Relaxed structures: P-3m1 TiSe2(0001) on P-3m1 MgI2(0001)

4 cells of TiSe2(0001) on 3 of MgI2(0001), with [2-1-10] along [1-100]; the film is strained by +1.5% and +1.5% in the plane and −0.7% along its normal. The learned potential PET-MAD placed the film on the substrate, for up to three pairs of terminations. DFT then relaxed up to 6 Å on each side of the interface, with the rest of the substrate held and the rest of the film rigid, and the same atoms of each slab alone.

The interface (18 I, 9 Mg, 16 Se and 8 Ti atoms), relaxed in r2SCAN+rVV10:
51
Lattice="0 7.1972 0 -6.233 -3.5986 0 0 0 43.2" pbc="T T F"
I -2.08 1.196 6.867
I -4.158 4.794 6.867
I -0.003 4.794 6.867
Mg -4.16 -0.006 8.521
Mg -2.083 3.593 8.521
Mg -0.005 7.192 8.521
I -4.16 2.395 10.182
I -0.005 2.395 10.182
I -2.083 5.993 10.182
I -4.155 -2.399 13.702
I -2.078 1.2 13.702
I 0 4.798 13.702
Mg -4.155 0 15.367
Mg 0 0 15.367
Mg -2.078 3.599 15.367
I -2.078 -1.2 17.033
I -4.155 2.399 17.033
I 0 2.399 17.033
I -6.224 1.192 20.524
I -2.065 1.194 20.525
I -4.142 4.798 20.522
Mg -4.143 -0.017 22.192
Mg -6.229 3.6 22.187
Mg -2.055 3.598 22.191
I -4.147 2.398 23.824
I -6.218 -1.209 23.876
I -2.061 5.991 23.869
Se -3.994 -1.352 27.451
Se -0.864 0.448 27.451
Se -3.978 2.241 27.489
Se -0.873 4.055 27.451
Ti -5.013 0.445 28.961
Ti -1.915 2.244 28.959
Ti -5.031 4.072 28.959
Ti -1.886 5.833 28.963
Se -6.056 -1.354 30.463
Se -2.946 0.453 30.457
Se -6.069 2.25 30.457
Se -2.939 4.052 30.455
Se -3.982 -1.348 33.485
Se -0.865 0.451 33.485
Se -3.982 2.25 33.485
Se -0.865 4.05 33.485
Ti -5.025 0.439 34.987
Ti -1.908 2.238 34.987
Ti -5.025 4.037 34.987
Ti -1.908 5.837 34.987
Se -6.061 -1.351 36.483
Se -2.944 0.449 36.483
Se -6.061 2.248 36.483
Se -2.944 4.047 36.483

The strained slab of P-3m1 TiSe2(0001) alone (16 Se and 8 Ti atoms), relaxed in r2SCAN+rVV10:
24
Lattice="0 7.1972 0 -6.233 -3.5986 0 0 0 22.4" pbc="T T F"
Se -3.973 -1.352 6.611
Se -0.86 0.45 6.611
Se -3.974 2.25 6.611
Se -0.854 4.048 6.611
Ti -5.035 0.459 8.112
Ti -1.909 2.248 8.113
Ti -5.015 4.058 8.113
Ti -1.908 5.859 8.113
Se -6.051 -1.345 9.61
Se -2.931 0.454 9.61
Se -6.05 2.251 9.611
Se -2.937 4.053 9.61
Se -3.972 -1.343 12.668
Se -0.856 0.457 12.668
Se -3.972 2.256 12.668
Se -0.856 4.055 12.668
Ti -5.016 0.444 14.169
Ti -1.899 2.244 14.169
Ti -5.016 4.043 14.169
Ti -1.899 5.842 14.169
Se -6.052 -1.345 15.666
Se -2.935 0.454 15.666
Se -6.052 2.254 15.666
Se -2.935 4.053 15.666
